Relaxed structures: P-3m1 CaCd2P2(10-11) on Pmc21 ScAlN2(110) [wurtzite (10-10)]

2 cells of CaCd2P2(10-11) on 2 of ScAlN2(110), with [1-210] along [1-11]; the film is strained by +2.7% and −3.9% in the plane and +0.8% along its normal. The learned potential PET-MAD placed the film on the substrate, for up to three pairs of terminations. DFT then relaxed up to 6 Å on each side of the interface, with the rest of the substrate held and the rest of the film rigid, and the same atoms of each slab alone.

The interface (28 Al, 14 Ca, 28 Cd, 56 N, 28 P and 28 Sc atoms), relaxed in r2SCAN+rVV10:
182
Lattice="4.9339 6.7844 0 -4.9339 6.7844 0 0 0 56" pbc="T T F"
Sc -2.418 4.677 7.241
Sc 2.516 4.677 7.241
N -0.53 1.122 7.358
N -0.437 4.73 7.4
N -0.53 7.907 7.358
N -0.437 11.514 7.4
Al -2.266 8.007 7.722
Al 2.668 8.007 7.722
Sc -0.011 2.88 8.231
N -2.999 6.409 8.174
Al 0.035 6.357 8.207
N 1.935 6.409 8.174
Sc -0.011 9.665 8.231
Al 0.035 13.141 8.207
N -2.77 9.681 8.335
N 2.164 9.681 8.335
Sc -2.479 6.293 10.201
Sc 2.455 6.293 10.201
N -0.327 6.376 10.169
N 4.607 6.376 10.169
N -0.497 2.753 10.259
N -0.498 9.538 10.259
Al -2.368 9.657 10.253
Al 2.566 9.657 10.253
Al 0.078 1.21 11.133
Al 0.078 7.995 11.133
N -2.964 8.082 11.063
N 1.969 8.082 11.063
N -2.776 4.477 11.22
Sc -0.01 4.517 11.176
N 2.157 4.477 11.22
Sc -0.01 11.301 11.176
N -0.308 1.225 13.037
N -0.308 8.01 13.037
Al -2.375 4.495 13.106
Al 2.559 4.495 13.106
Sc -2.47 7.968 13.061
Sc 2.464 7.968 13.061
N -0.497 4.391 13.164
N -0.497 11.176 13.164
Al 0.092 2.847 14.031
N 1.97 2.951 13.973
Al 0.092 9.631 14.031
N 1.97 9.735 13.973
N -2.775 6.117 14.1
N 2.159 6.117 14.1
Sc -0.003 6.158 14.077
Sc -0.003 12.943 14.077
N -0.308 2.852 15.934
N -0.308 9.636 15.934
Al -2.375 6.121 16.003
Al 2.559 6.121 16.003
Sc -2.47 9.594 15.957
Sc 2.464 9.594 15.957
N -0.497 6.018 16.061
N -0.497 12.802 16.061
Al 0.092 4.473 16.928
N -2.964 4.577 16.87
N 1.97 4.577 16.87
Al 0.092 11.258 16.928
Sc -0.003 1 16.973
N -2.775 7.743 16.997
N 2.159 7.743 16.997
Sc -0.003 7.785 16.973
N -0.308 4.478 18.83
N -0.308 11.262 18.83
Sc -2.47 4.436 18.854
Sc 2.464 4.436 18.854
Al -2.375 7.748 18.899
Al 2.559 7.748 18.899
N -0.497 0.86 18.957
N -0.497 7.644 18.957
Al 0.092 6.1 19.824
N -2.964 6.203 19.766
N 1.97 6.203 19.766
Al 0.092 12.884 19.824
Sc -0.003 2.627 19.87
N -2.775 9.37 19.893
Sc -0.003 9.411 19.87
N 2.159 9.37 19.893
N -0.31 6.097 21.71
N -0.323 12.916 21.705
Sc -2.462 6.078 21.76
Sc 2.435 6.082 21.768
Al -2.385 9.373 21.79
Al 2.55 9.385 21.795
N -0.499 2.502 21.862
N -0.492 9.296 21.857
Al 0.118 0.944 22.696
N 2.106 4.202 22.712
Al 0.078 7.709 22.673
N -2.944 7.829 22.682
N 1.954 7.858 22.67
Sc 0.015 11.102 22.696
N -2.776 4.222 22.796
Sc -0.049 4.271 22.782
N -0.397 7.676 24.549
N -0.245 0.919 24.606
Al 2.532 4.251 24.59
Sc -2.549 7.699 24.737
Sc 2.538 7.792 24.657
N -0.53 10.979 24.672
Al -2.444 4.231 24.783
N -0.56 4.169 24.807
Al 0.092 9.347 25.107
N 2.177 5.921 25.348
Al 0.074 2.569 25.457
N 1.903 2.769 25.526
N -2.835 5.845 25.682
Sc 0.161 5.938 25.662
N 1.781 9.475 25.653
Sc 0.055 12.646 25.747
Cd 1.608 3.304 27.663
Cd 2.882 6.622 27.697
P -1.055 2.259 27.899
Ca -2.119 5.524 28.052
Ca 0.962 9.097 28.223
P 0.676 5.644 28.265
P 0.097 12.003 28.464
P -1.798 8.364 28.806
Cd -4.272 7.65 29.413
Cd -1.662 10.762 29.763
Cd -1.469 2.726 30.573
Cd 0.79 6.183 30.745
P -1.463 5.2 31.419
P 1.126 8.686 31.359
Ca -1.761 8.172 31.752
Ca 0.683 11.714 31.799
P 0.311 1.111 32.019
P 2.733 4.54 32.111
Cd 0.448 3.636 32.753
Cd 2.915 7.028 32.753
Cd -1.701 5.537 33.982
Cd 0.766 8.929 33.982
P -1.525 8.04 34.704
P 0.942 11.432 34.704
Ca 0.553 0.901 35.018
Ca 3.02 4.294 35.018
P 0.165 3.937 35.333
P 2.632 7.329 35.333
Cd -2.131 3.05 36.054
Cd 0.336 6.443 36.054
Cd -1.813 8.344 37.283
Cd 0.654 11.736 37.283
P -4.105 7.454 38.005
P -1.638 10.846 38.005
Ca 0.44 3.708 38.319
Ca 2.907 7.1 38.319
P -2.415 3.351 38.634
P 0.052 6.743 38.634
Cd -2.244 5.857 39.354
Cd 0.223 9.249 39.354
Cd 0.541 0.974 40.584
Cd 3.008 4.366 40.584
P 0.717 3.477 41.306
P 3.183 6.869 41.306
Ca -2.139 3.122 41.619
Ca 0.328 6.515 41.619
P -2.527 6.158 41.935
P -0.06 9.55 41.935
Cd -2.357 8.664 42.655
Cd 0.11 12.056 42.655
Cd 0.429 3.78 43.885
Cd 2.895 7.172 43.885
P -1.88 2.896 44.558
P 0.587 6.288 44.558
Ca -2.285 5.93 44.895
Ca 0.182 9.322 44.895
P -2.677 8.957 45.217
P -0.21 12.349 45.217
Cd -0.055 1.312 46.005
Cd 2.411 4.704 46.005
Cd -2.333 3.292 47.052
Cd 0.134 6.685 47.052
P -2.012 5.692 48
P 0.455 9.084 48
Ca -2.366 8.716 48.139
Ca 0.101 12.108 48.139
P -0.234 1.537 48.591
P 2.233 4.929 48.591
Cd -0.123 4.094 48.792
Cd 2.344 7.486 48.792

The strained slab of P-3m1 CaCd2P2(10-11) alone (14 Ca, 28 Cd and 28 P atoms), relaxed in r2SCAN+rVV10:
70
Lattice="4.9339 6.7844 0 -4.9339 6.7844 0 0 0 34.56" pbc="T T F"
Cd 0.952 3.337 6.796
Cd 3.421 6.733 6.796
P -1.41 2.505 6.99
P 1.06 5.895 6.993
Ca -1.738 5.496 7.458
Ca 0.728 8.889 7.46
P -2.097 8.529 7.579
P 0.37 11.921 7.577
Cd -4.233 7.526 8.543
Cd -1.771 10.924 8.54
Cd -1.569 2.719 9.591
Cd 0.896 6.112 9.592
P -1.424 5.252 10.371
P 1.044 8.645 10.371
Ca -1.808 8.28 10.701
Ca 0.659 11.67 10.701
P 0.256 1.138 11.037
P 2.723 4.529 11.037
Cd 0.409 3.648 11.716
Cd 2.876 7.04 11.716
Cd -1.739 5.549 12.946
Cd 0.727 8.941 12.946
P -1.564 8.052 13.668
P 0.903 11.444 13.668
Ca 0.514 0.913 13.981
Ca 2.981 4.305 13.981
P 0.126 3.948 14.296
P 2.593 7.34 14.296
Cd -2.17 3.062 15.017
Cd 0.297 6.454 15.017
Cd -1.852 8.355 16.246
Cd 0.615 11.747 16.246
P -4.143 7.466 16.968
P -1.677 10.858 16.968
Ca 0.402 3.72 17.282
Ca 2.869 7.112 17.282
P 0.013 6.755 17.597
P 2.48 10.147 17.597
Cd -2.283 5.869 18.318
Cd 0.184 9.261 18.318
Cd 0.502 0.985 19.547
Cd 2.969 4.378 19.547
P 0.678 3.488 20.269
P 3.145 6.88 20.269
Ca -2.178 3.134 20.583
Ca 0.289 6.526 20.583
P -2.566 6.169 20.898
P -0.099 9.561 20.898
Cd -2.395 8.675 21.619
Cd 0.072 12.068 21.619
Cd 0.39 3.792 22.848
Cd 2.857 7.184 22.848
P -1.919 2.908 23.521
P 0.548 6.3 23.521
Ca -2.324 5.942 23.858
Ca 0.143 9.334 23.858
P -2.716 8.968 24.18
P -0.249 12.361 24.18
Cd -0.094 1.323 24.968
Cd 2.373 4.715 24.968
Cd -2.372 3.304 26.016
Cd 0.095 6.696 26.016
P -2.05 5.703 26.964
P 0.417 9.095 26.964
Ca -2.405 8.727 27.103
Ca 0.062 12.12 27.103
P -0.273 1.549 27.555
P 2.194 4.941 27.555
Cd -0.162 4.105 27.755
Cd 2.305 7.497 27.755
